Relaxed structures: FeNi on amorphous Al2O3

The learned potential PET-MAD made the oxide and the electrode by melting and quenching. DFT then relaxed the atoms toward forces of 0.1 eV/Å.

A periodic stack of oxide and electrode (Al58Fe54Ni53O87), relaxed in r2SCAN:
252
Lattice="10.5 0 0 0 10.5 0 0 0 27.4204" pbc="T T T"
Al 1.999 6.322 0.035
Al 2.714 9.393 0.105
Al 0.646 0.524 0.163
O 8.579 2.445 0.317
O 8.637 5.862 0.497
O 0.399 6.825 0.49
Al 1.246 3.134 0.639
O 6.032 6.787 0.678
O 8.414 8.384 0.669
O 3.974 10.336 0.682
Al 8.041 10.201 0.751
Al 4.337 1.469 0.948
O 3.028 2.702 0.861
O 10.326 4.096 1.19
Al 4.647 5.871 1.252
O 1.385 9.548 1.255
O 0.627 1.599 1.647
O 3.033 6.465 1.565
Al 7.003 7.875 1.603
Al 10.024 5.729 1.799
O 6.532 9.492 1.783
Al 8.714 2.404 2.099
O 8.156 0.715 2.225
O 5.401 1.544 2.348
O 7.345 3.489 2.523
O 5.312 5.114 2.644
Al 6.477 0.215 3.031
Al 1.532 9.578 2.979
Al 7.194 5.209 3.113
O 0.622 6.252 3.112
Al 2.285 6.586 3.134
O 8.902 5.598 3.201
O 6.885 7.106 3.196
Al 0.538 1.367 3.42
Al 6.024 2.752 3.527
O 9.73 2.584 3.572
O 2.236 0.552 3.66
O 10.43 10.114 3.685
O 2.287 8.214 3.831
O 2.971 5.315 4.109
Al 4.741 5.015 4.331
O 5.597 9.522 4.292
O 6.797 1.382 4.425
O 4.536 3.216 4.442
Al 9.956 6.088 4.612
Al 6.115 7.844 4.579
O 6.562 4.546 4.66
Al 10.08 3.1 5.231
O 4.953 6.622 5.207
O 0.899 1.95 5.261
O 0.458 4.649 5.292
O 10.464 7.755 5.313
Al 10.085 9.522 5.33
Al 2.143 0.761 5.437
Al 2.134 4.956 5.616
Al 1.902 8.219 5.636
O 8.696 5.563 5.825
Al 4.847 10.111 5.83
O 3.788 1.06 6.005
O 7.136 7.98 6.005
O 1.245 9.837 6.032
Al 7.344 1.34 6.123
Al 4.435 2.742 6.148
O 8.591 2.777 6.144
Al 7.356 4.121 6.193
O 3.694 8.797 6.162
O 8.74 10.298 6.194
O 2.351 6.615 6.333
O 6.148 2.729 6.623
O 3.213 3.983 6.593
Al 4.13 7.144 6.758
O 6.278 10.465 6.8
Al 7.892 6.634 6.9
Al 7.58 9.273 7.238
O 6.778 5.33 7.373
O 8.428 7.794 8.096
Fe 2.945 5.221 8.284
Ni 9.136 0.221 8.548
Ni 5.259 5.251 8.594
Ni 8.366 2.473 8.684
Ni 1.961 7.634 8.766
Ni 1.002 10.05 8.949
Ni 0.193 1.898 9.148
Ni 7.561 4.735 9.099
Ni 4.351 7.389 9.082
Fe 3.393 9.585 9.327
Ni 9.93 4.176 9.406
Ni 2.547 1.346 9.545
Ni 6.673 7.128 9.508
Fe 1.815 3.609 9.644
Ni 9.2 6.556 9.665
Fe 4.942 1.099 9.827
Fe 5.839 9.378 9.809
Ni 4.175 3.339 10.031
Fe 8.397 8.898 9.968
Fe 1.027 5.916 10.067
Fe 7.488 0.707 10.231
Fe 6.601 2.999 10.397
Fe 3.498 5.586 10.522
Fe 0.345 8.313 10.466
Fe 9.982 0.148 10.776
Ni 9.101 2.45 10.933
Ni 5.877 5.247 10.916
Fe 2.731 7.863 10.989
Fe 8.364 4.772 11.246
Ni 1.9 10.159 11.257
Fe 1.046 1.915 11.418
Fe 5.16 7.522 11.394
Fe 0.228 4.24 11.671
Fe 7.635 7.106 11.67
Fe 4.311 9.825 11.72
Ni 3.464 1.565 11.795
Fe 2.628 3.8 12.009
Fe 10.018 6.598 12.053
Ni 6.849 9.364 12.085
Fe 5.909 1.134 12.216
Ni 5.049 3.418 12.348
Ni 9.238 8.9 12.436
Fe 1.897 6.127 12.524
Fe 8.384 0.638 12.721
Fe 7.501 2.935 12.823
Ni 4.286 5.72 12.827
Ni 1.104 8.437 12.835
Ni 0.296 0.223 13.153
Fe 6.684 5.213 13.161
Fe 9.94 2.494 13.305
Fe 3.506 7.994 13.358
Ni 2.724 10.275 13.538
Ni 9.12 4.831 13.593
Ni 1.849 2.038 13.735
Fe 5.969 7.519 13.652
Fe 0.988 4.361 13.999
Fe 8.395 7.075 13.996
Fe 4.287 1.605 14.095
Fe 5.202 9.778 14.055
Fe 3.439 3.945 14.298
Ni 0.275 6.664 14.346
Fe 7.656 9.379 14.459
Fe 6.747 1.161 14.684
Fe 5.881 3.442 14.752
Ni 2.756 6.211 14.819
Fe 10.066 8.963 14.801
Ni 5.112 5.715 15.142
Ni 1.946 8.491 15.145
Fe 9.208 0.774 15.163
Fe 8.338 3.06 15.221
Ni 1.143 0.244 15.477
Ni 7.494 5.32 15.461
Ni 4.366 7.951 15.63
Fe 0.315 2.552 15.689
Ni 3.578 10.264 15.822
Ni 9.892 4.882 15.883
Fe 6.769 7.612 15.942
Fe 2.732 2.014 16.043
Fe 1.817 4.457 16.278
Ni 9.172 7.166 16.253
Ni 5.993 9.791 16.414
Ni 5.159 1.571 16.494
Fe 4.279 3.856 16.602
Ni 1.083 6.71 16.578
Ni 8.458 9.374 16.875
Ni 3.615 6.206 17.142
Ni 0.393 8.929 17.12
Fe 7.514 1.07 17.151
Fe 6.729 3.424 17.183
Fe 10.075 0.627 17.445
Fe 5.978 5.76 17.43
Fe 9.182 2.956 17.548
Fe 2.768 8.539 17.46
Ni 2.005 0.305 17.712
Ni 8.374 5.263 17.725
Fe 5.189 8.054 17.981
Fe 1.124 2.518 18.056
Ni 0.244 4.791 18.079
Ni 7.538 7.473 18.143
Ni 4.434 10.338 18.125
Ni 3.535 2.084 18.281
Ni 2.647 4.285 18.402
Ni 9.961 7.112 18.497
Fe 1.871 6.559 18.685
Ni 6.833 9.792 18.731
Ni 4.97 4.08 18.779
Ni 5.881 1.782 18.86
Al 6.453 5.75 19.945
O 9.464 7.397 20.374
O 1.916 6.068 20.502
O 7.534 9.686 20.623
O 4.812 4.722 20.688
O 6.108 2.041 20.777
O 6.491 7.283 20.915
O 7.363 4.615 20.959
Al 0.406 6.76 21.123
Al 8.12 8.13 21.226
Al 3.345 5.463 21.323
Al 6.572 0.437 21.394
Al 5.725 3.51 21.776
Al 8.81 4.397 21.809
Al 5.253 8.132 21.919
O 5.006 9.926 21.928
O 3.795 7.084 21.998
O 10.295 5.291 22.062
O 1.022 7.832 22.38
O 2.582 4.467 22.59
O 7.234 0.759 22.914
O 4.511 2.297 22.913
O 8.793 3.17 22.901
O 8.71 7.775 22.931
Al 4.239 0.492 23.133
O 5.756 4.567 23.18
Al 2.53 7.28 23.347
Al 0.952 4.827 23.392
O 6.063 7.709 23.411
O 2.52 0.913 23.537
Al 2.785 2.837 23.563
Al 8.031 1.952 23.805
Al 10.339 7.741 23.851
O 1.059 3.193 24.003
Al 5.526 6.055 23.958
O 1.141 6.371 24.242
O 2.946 8.825 24.192
Al 7.623 7.754 24.431
O 0.151 9.463 24.39
O 3.883 6.472 24.502
Al 1.79 10.142 24.564
O 4.981 0.497 24.747
O 9.393 1.36 24.788
Al 5.121 2.283 24.921
O 6.858 2.434 25.038
O 7.693 9.456 25.021
O 3.604 3.189 25.116
O 6.769 6.314 25.243
Al 10.434 2.733 25.286
Al 9.29 10.188 25.336
O 9.276 7.454 25.37
Al 3.932 7.936 25.448
O 9.666 4.197 25.7
Al 6.15 10.06 25.725
O 5.311 8.629 26.081
O 1.833 10.323 26.305
O 0.806 2.116 26.665
Al 3.606 3.672 26.834
Al 6.374 5.632 26.783
O 2.783 7.763 26.773
O 5.104 2.352 26.929
Al 6.975 2.351 26.867
O 6.936 0.511 26.991
O 7.107 4.131 26.992
O 2.046 4.614 27.106
O 4.635 5.1 27.092
Al 9.381 7.268 27.108
O 9.593 10.329 27.081
Al 8.908 4.177 27.247

A periodic stack of oxide and electrode (Al58Fe54Ni53O87), relaxed in r2SCAN:
252
Lattice="10.5 0 0 0 10.5 0 0 0 26.7584" pbc="T T T"
O 7.576 10.456 0.01
O 9.857 0.964 0.162
O 7.212 2.683 0.333
O 2.432 1.974 0.427
O 6.835 7.739 0.456
O 2.24 10.022 0.649
Al 2.186 8.058 0.848
Al 8.242 1.348 0.921
Al 0.361 10.12 0.943
O 5.109 3.755 1.075
Al 6.853 4.439 1.075
O 4.047 8.125 1.072
O 0.188 3.339 1.194
Al 1.379 4.857 1.337
O 2.221 6.484 1.715
O 0.585 8.489 1.701
Al 2.452 0.96 1.837
O 10.333 5.595 1.964
O 6.343 5.853 2.167
Al 7.158 7.402 2.205
Al 9.605 4.043 2.355
O 0.831 0.662 2.472
Al 4.063 3.496 2.455
O 7.879 4.085 2.478
O 8.537 1.043 2.569
O 2.529 4.277 2.559
Al 10.484 7.176 2.693
Al 4.41 8.316 2.78
O 3.668 1.771 2.896
O 8.744 7.515 3.015
O 6.14 8.66 2.959
Al 9.988 1.343 3.448
Al 2.568 5.886 3.483
Al 6.673 4.822 3.738
O 3.689 9.69 3.656
O 9.996 3.106 3.782
O 4.945 4.163 3.837
O 4.041 6.925 3.838
O 1.164 6.895 3.991
Al 4.255 0.957 4.349
O 6.031 0.672 4.51
Al 6.452 9.481 4.509
O 6.811 6.442 4.635
O 9.273 5.556 4.887
Al 8.518 7.147 4.866
O 7.339 3.595 4.963
O 2.417 4.851 5.009
O 9.934 0.672 5.053
Al 9.111 3.88 5.136
O 7.921 8.951 5.183
Al 5.2 6.812 5.272
Al 3.436 9.202 5.439
Al 3.974 4.062 5.521
O 5.185 8.634 5.541
Al 6.564 2.111 5.555
O 10.04 7.99 5.645
O 3.243 0.418 5.742
O 4.763 2.394 5.672
Al 1.039 7.092 5.743
Al 9.461 9.633 5.756
O 4.808 5.423 6.22
O 2.492 7.982 6.158
Al 1.291 4.201 6.33
O 10.259 3.205 6.355
O 7.826 1.636 6.628
O 2.67 3.159 6.712
Al 9.589 1.557 6.883
O 0.815 5.797 6.928
Al 3.539 1.607 7.063
O 9.818 10.326 7.311
Ni 5.697 8.533 7.535
Ni 5.699 6.03 7.85
Ni 3.459 7.421 7.961
Fe 8.015 4.977 8.316
Fe 9.908 6.739 8.484
Ni 7.32 1.583 8.599
Ni 1.769 5.838 8.748
Fe 7.563 7.483 8.707
Fe 8.768 9.563 8.68
Ni 2.861 3.49 8.786
Ni 4.785 1.411 8.941
Ni 3.918 9.588 8.926
Ni 5.65 3.637 8.976
Ni 1.113 8.335 9.139
Ni 2.534 1.009 9.372
Ni 10.247 4.519 9.364
Fe 6.243 10.039 9.366
Ni 9.553 2.143 9.458
Fe 4.1 5.332 9.537
Fe 5.236 7.672 9.667
Ni 0.37 0.206 10.047
Fe 6.584 5.683 10.024
Ni 7.829 3.621 10.232
Ni 2.95 7.268 10.229
Ni 1.159 2.674 10.309
Fe 9.707 8.487 10.546
Fe 8.391 0.374 10.565
Fe 6.222 2.004 10.65
Fe 0.67 6.559 10.835
Ni 2.346 9.508 10.762
Fe 3.715 2.794 10.872
Fe 8.792 6.096 10.851
Fe 7.358 8.434 10.93
Fe 2.088 4.699 11.038
Fe 4.229 0.414 11.086
Fe 9.857 3.682 11.452
Ni 5.599 4.226 11.51
Ni 4.555 8.629 11.717
Ni 2.046 1.149 11.829
Ni 6.435 10.484 11.844
Ni 6.369 6.679 12.031
Fe 10.146 1.379 12.055
Fe 4.066 6.153 12.092
Ni 0.476 9.681 12.218
Ni 7.91 1.944 12.325
Ni 2.208 7.67 12.392
Fe 7.786 4.438 12.593
Ni 10.241 7.558 12.784
Ni 8.595 9.611 12.836
Ni 5.372 2.168 12.925
Ni 1.297 3.21 13.031
Fe 3.651 4.015 12.991
Fe 10.065 5.262 13.155
Ni 2.603 9.797 13.169
Fe 6.353 8.594 13.396
Fe 4.716 10.444 13.503
Fe 1.88 5.718 13.671
Fe 8.16 7.051 13.715
Fe 5.953 5.384 13.844
Ni 9.544 2.916 13.874
Ni 0.889 0.779 13.999
Fe 3.103 1.788 14.029
Fe 6.998 0.546 14.106
Fe 4.118 8.002 14.067
Ni 7.19 2.89 14.46
Ni 10.196 9.129 14.608
Fe 1.788 8.051 14.762
Ni 4.906 3.566 14.881
Ni 8.378 4.999 14.991
Fe 9.206 0.745 15.089
Fe 3.966 5.839 15.067
Ni 10.311 6.729 15.086
Ni 2.553 3.797 15.18
Ni 7.833 9.065 15.203
Ni 0.302 4.441 15.29
Fe 5.115 1.386 15.513
Fe 3.058 10.202 15.452
Fe 5.515 9.578 15.578
Fe 6.037 7.391 15.684
Fe 0.762 2.247 15.845
Fe 8.935 2.978 16.256
Fe 6.237 5.236 16.256
Fe 2.01 5.971 16.383
Ni 8.335 6.975 16.36
Ni 0.808 10.437 16.358
Fe 3.511 8.106 16.619
Fe 7.229 0.675 16.695
Fe 6.56 3.073 16.651
Fe 3.054 1.75 16.816
Fe 9.249 9.307 16.949
Ni 4.103 3.95 17.044
Fe 0.765 7.977 17.05
Ni 10.293 5.668 17.278
Ni 1.652 3.908 17.388
Ni 4.455 6.229 17.498
Fe 9.566 1.1 17.631
Fe 4.63 10.215 17.555
Ni 8.12 4.772 17.71
Fe 6.989 8.936 17.85
Fe 5.149 1.947 18.039
Ni 2.286 9.732 17.971
Ni 6.765 6.642 18.134
Ni 1.26 1.643 18.202
Fe 10.071 3.527 18.37
Ni 7.718 2.406 18.468
Fe 9.13 7.268 18.494
Ni 5.916 4.443 18.605
Al 3.355 0.599 19.726
O 7.445 8.871 19.883
O 4.704 1.912 19.966
O 2.161 9.805 19.995
O 7.532 1.082 20.105
O 4.824 4.481 20.268
O 9.977 0.837 20.356
O 2.296 2.021 20.416
O 10.159 3.604 20.357
Al 8.933 2.308 20.483
Al 8.575 10.092 20.452
Al 7.349 7.197 20.602
O 4.724 10.097 20.586
Al 3.744 3.191 20.74
Al 5.913 0.915 20.753
Al 0.718 10.192 20.806
O 10.026 8.887 20.928
O 5.514 7.238 21.012
Al 1.169 3.225 21.076
O 2.41 4.446 21.323
O 7.281 5.354 21.34
Al 5.534 5.525 21.402
Al 4.646 8.656 21.543
O 8.461 2.654 22.19
O 6.154 1.514 22.338
O 7.998 7.603 22.303
O 8.303 10.181 22.282
Al 8.233 4.413 22.474
O 1.03 0.051 22.567
O 3.992 2.949 22.561
O 3.227 8.63 22.623
Al 9.355 8.691 22.557
O 0.77 2.84 22.783
Al 3.283 4.526 22.854
O 4.796 5.431 23.029
O 5.597 9.127 22.987
Al 7.782 1.193 23.171
O 9.649 5.115 23.259
Al 1.738 9.147 23.37
O 0.258 8.2 23.609
Al 6.938 8.212 23.578
Al 0.434 1.341 23.666
Al 5.114 2.055 23.684
Al 0.525 4.248 23.819
O 7.359 4.425 24.022
O 2.109 5.094 24.028
Al 4.172 9.526 24.054
O 9.314 0.895 24.233
O 4.026 0.796 24.28
O 6.631 1.164 24.621
Al 5.761 5.164 24.589
O 6.521 6.861 24.647
O 8.138 8.802 24.768
O 2.524 9.546 24.87
O 5.119 3.438 24.99
O 1.411 1.588 25.079
Al 8.789 4.807 25.101
O 10.194 3.682 25.29
Al 0.177 7.723 25.339
O 5.178 9.076 25.502
Al 2.677 5.72 25.643
O 9.432 6.515 25.551
Al 8.991 10.289 25.624
Al 2.857 0.699 25.812
O 4.41 6.114 25.763
Al 6.061 0.074 25.901
Al 7.803 7.136 25.872
O 1.751 7.218 25.996
O 10.288 9.199 26.171
Al 0.908 2.752 26.441
O 7.527 5.261 26.404
Al 5.487 2.618 26.535
O 1.935 4.431 26.498
Al 5.142 7.609 26.503
O 4.807 1.011 26.712

A periodic stack of oxide and electrode (Al58Fe54Ni53O87), relaxed in r2SCAN:
252
Lattice="10.5 0 0 0 10.5 0 0 0 27.5924" pbc="T T T"
O 8.498 8.587 0.021
O 0.714 0.831 0.217
O 6.175 0.212 0.25
O 5.855 7.58 0.285
O 8.364 2.043 0.39
Al 6.582 6.032 0.537
Al 6.779 9.037 0.526
Al 9.544 7.345 0.713
Al 9.884 1.565 1.073
Al 3.528 6.163 1.14
Al 2.185 1.525 1.21
O 5.079 5.156 1.24
Al 2.066 8.875 1.36
O 8.096 6.527 1.539
O 0.564 7.838 1.632
Al 7.192 1.02 1.655
O 3.175 2.893 1.864
O 6.079 2.311 2.076
O 3.341 7.772 2.059
Al 4.87 3.512 2.156
O 2.244 5.368 2.172
O 7.083 9.666 2.181
O 2.34 10.467 2.155
O 0.664 2.219 2.277
O 8.965 0.914 2.456
Al 1.126 6.567 2.845
O 10.095 5.813 3.233
Al 8.354 6.165 3.198
Al 2.444 3.743 3.261
Al 10.167 1.423 3.603
O 4.193 4.246 3.673
Al 7.037 9.12 3.836
Al 2.351 0.348 3.888
O 7.995 4.556 3.861
Al 3.71 7.938 3.876
O 5.56 8.126 4.076
O 1.791 7.53 4.152
O 8.144 7.625 4.151
O 2.743 2.013 4.294
Al 9.915 4.469 4.423
O 0.639 0.184 4.463
O 1.27 4.386 4.509
O 3.42 9.623 4.526
O 9.787 2.68 4.714
O 7.293 0.07 4.771
Al 4.461 4.948 5.243
O 3.954 6.644 5.171
O 5.536 2.508 5.376
Al 7.479 4.393 5.589
Al 3.854 2.267 5.675
Al 5.587 7.326 5.719
Al 6.778 1.363 5.816
O 6.077 5.46 5.76
O 9.013 5.466 5.867
Al 8.659 7.272 5.884
Al 1.301 7.566 5.85
O 10.118 8.259 5.922
Al 0.259 9.93 6.079
O 3.37 3.927 6.249
Al 1.66 4.428 6.279
Al 3.498 9.699 6.334
O 7.895 2.796 6.373
Al 9.632 2.318 6.504
O 7.136 7.891 6.508
O 1.827 9.142 6.54
O 3.585 0.883 6.686
O 1.421 6.095 6.688
O 4.831 8.656 6.745
O 9.865 0.632 6.922
O 0.465 3.341 6.929
O 6.45 0.443 7.299
Al 6.374 9.158 7.62
Ni 4.567 0.836 8.414
Ni 9.149 5.521 8.563
Ni 1.09 6.234 8.62
Ni 0.462 3.875 8.765
Ni 9.645 7.921 8.841
Ni 9.4 10.404 8.845
Ni 2.952 4.202 8.998
Fe 7.108 1.149 9.073
Fe 7.445 3.713 9.213
Fe 7.286 6.719 9.343
Ni 7.545 9.141 9.642
Ni 5.34 5.045 9.698
Ni 5.283 8.168 9.689
Fe 3.311 9.46 9.668
Ni 5.217 2.752 9.764
Fe 3.29 6.404 9.958
Fe 3.125 1.54 10.075
Ni 1.366 8.033 10.175
Fe 1.102 0.116 10.252
Fe 9.274 1.618 10.403
Fe 5.466 0.236 10.513
Fe 1.072 2.681 10.64
Fe 9.452 4.042 10.557
Ni 1.293 5.127 10.684
Fe 9.702 6.516 10.666
Fe 9.777 9.051 10.991
Fe 3.303 3.801 11.172
Ni 7.51 5.196 11.163
Fe 7.18 2.514 11.388
Ni 5.48 6.589 11.371
Ni 7.678 7.725 11.542
Fe 7.822 10.344 11.639
Ni 3.392 8.024 11.681
Ni 5.598 8.881 11.91
Fe 3.337 10.495 11.935
Fe 4.689 2.097 12.046
Ni 0.017 0.717 12.269
Fe 5.58 4.412 12.352
Fe 1.168 6.844 12.356
Ni 1.284 9.142 12.414
Fe 3.379 5.761 12.509
Fe 2.112 1.95 12.645
Fe 10.007 2.917 12.62
Ni 9.665 5.286 12.72
Fe 1.452 4.326 12.969
Ni 9.546 7.671 13.017
Ni 5.969 0.386 13.052
Fe 8.287 1.461 13.288
Fe 7.488 6.233 13.37
Ni 7.88 3.845 13.474
Fe 5.174 7.101 13.582
Ni 3.679 3.619 13.697
Fe 4.141 9.339 13.819
Fe 9.6 9.812 13.802
Fe 7.001 8.773 13.878
Ni 2.591 7.664 14.085
Ni 1.776 0.045 14.194
Ni 3.89 1.227 14.19
Fe 6.037 2.358 14.193
Ni 10.242 3.804 14.747
Ni 0.326 6.296 14.662
Ni 10.225 1.366 14.838
Fe 5.958 4.593 14.793
Fe 3.822 5.723 14.959
Ni 1.969 2.276 15.116
Fe 7.673 0.31 15.201
Fe 8.752 7.872 15.287
Ni 0.639 8.706 15.259
Ni 1.895 4.552 15.35
Fe 8.616 5.285 15.43
Ni 5.423 10.358 15.457
Fe 6.563 6.682 15.651
Fe 4.629 7.953 15.841
Fe 8.288 2.593 15.863
Ni 4.001 3.428 16.016
Fe 2.816 9.422 16.133
Fe 2.067 6.94 16.295
Ni 5.944 2.036 16.498
Ni 3.706 1.062 16.605
Fe 6.934 8.843 16.565
Fe 9.514 10.045 16.55
Fe 1.245 0.611 16.713
Ni 0.277 2.752 16.822
Ni 6.84 4.426 16.92
Ni 0.227 5.153 16.9
Fe 10.222 7.32 17.033
Ni 4.772 5.719 17.052
Fe 2.639 4.73 17.568
Fe 8.004 6.506 17.602
Ni 4.935 9.723 17.646
Fe 7.177 0.364 17.822
Ni 2.505 2.405 18.014
Fe 8.963 3.988 17.989
Ni 5.82 7.506 18.111
Fe 3.38 7.97 18.123
Fe 0.971 8.987 18.127
Fe 9.484 1.365 18.205
Fe 4.901 3.613 18.194
Ni 8.567 8.735 18.184
Ni 7.194 2.597 18.396
Ni 1.526 6.495 18.591
Ni 4.899 1.386 18.73
Fe 2.87 10.428 18.656
Ni 0.796 3.978 18.833
Ni 6.413 5.371 19.071
Ni 9.782 5.948 19.069
Ni 3.949 5.925 19.239
Al 8.584 9.979 20.238
O 9.667 0.97 20.281
O 10.437 9.152 20.371
Al 8.264 2.199 20.591
O 2.601 10.3 20.665
O 6.803 6.046 20.847
O 4.849 1.426 20.899
Al 3.415 8.492 20.923
Al 0.746 0.197 20.956
O 1.365 1.996 21.011
O 9.595 6.122 21.012
O 3.471 6.604 20.97
O 5.255 8.905 21.009
O 7.402 0.611 21.082
O 7.005 3.47 21.093
Al 3.082 1.679 21.248
O 9.36 3.483 21.307
O 3.654 3.617 21.319
Al 8.15 4.931 21.346
Al 9.754 7.847 21.314
Al 6.535 7.675 21.378
O 8.103 8.546 21.355
Al 5.804 0.046 21.518
Al 5.364 3.09 21.458
Al 0.475 3.229 21.884
Al 2.941 5.164 21.873
O 1.193 4.854 22.209
O 2.997 8.316 22.705
O 0.732 10.27 22.693
O 0.132 7.594 22.848
O 3.036 1.4 23.032
Al 10.281 5.842 22.983
O 8.421 5.511 23.063
O 6.035 7.401 23.102
O 5.468 0.059 23.222
O 5.454 2.92 23.214
O 3.817 5.521 23.43
O 0.415 2.557 23.496
Al 4.24 7.275 23.534
Al 1.404 8.682 23.618
Al 1.473 0.966 23.799
Al 4.544 1.546 23.982
Al 7.174 6.342 24.061
Al 4.869 4.253 24.276
O 0.034 5.261 24.699
O 6.105 5.268 24.838
Al 5.549 9.63 24.758
O 2.005 9.939 24.787
O 3.821 3.044 25.01
O 1.766 7.321 24.991
Al 0.227 3.364 25.079
O 4.397 8.228 25.06
O 8.358 6.958 25.256
O 7.081 9.349 25.408
O 4.733 0.535 25.458
O 1.253 1.679 25.517
O 10.102 9.535 25.683
O 9.125 3.57 25.827
Al 8.605 8.705 25.809
Al 9.041 5.438 26.001
Al 1.299 5.917 26.068
Al 2.94 8.076 26.078
Al 2.606 2.686 26.154
O 1.543 4.095 26.235
Al 1.028 10.352 26.269
O 6.069 2.719 26.569
Al 7.671 3.216 26.846
Al 5.14 1.33 26.96
O 10.266 6.239 27.094
O 2.815 6.528 27.129
O 7.633 4.994 27.157
O 2.21 9.206 27.244
O 3.338 1.641 27.375
